Relaxed surfaces of AlOBr (Pca21)

Miller indices refer to the conventional cell with roughly a = 5.5 Å, b = 8.7 Å, c = 4.9 Å. A slab's termination, or an adsorbate's site, needn't be the most stable one. Unless it was free, the lattice is the bulk crystal's, which may come from another functional.

A (010) slab (8 Al, 8 Br and 8 O atoms), relaxed in r2SCAN+rVV10:
24
Lattice="4.9562 0 0 0 5.5713 0 0 0 28.333" pbc="T T F"
Br 1.976 0.023 6.957
Br 4.454 2.763 6.957
Al 0.025 3.295 9.054
Al 2.503 5.062 9.054
O 1.737 3.498 9.538
O 4.215 4.858 9.538
O 1.738 0.712 10.147
O 4.216 2.074 10.147
Al 0.025 0.51 10.629
Al 2.503 2.276 10.629
Br 1.973 2.811 12.727
Br 4.451 5.546 12.727
Br 1.973 0.025 15.606
Br 4.451 2.761 15.606
Al 0.025 3.295 17.704
Al 2.503 5.062 17.704
O 1.738 3.497 18.186
O 4.216 4.86 18.186
O 1.737 0.713 18.795
O 4.215 2.073 18.795
Al 0.025 0.51 19.279
Al 2.503 2.276 19.279
Br 1.976 2.808 21.376
Br 4.454 5.549 21.376
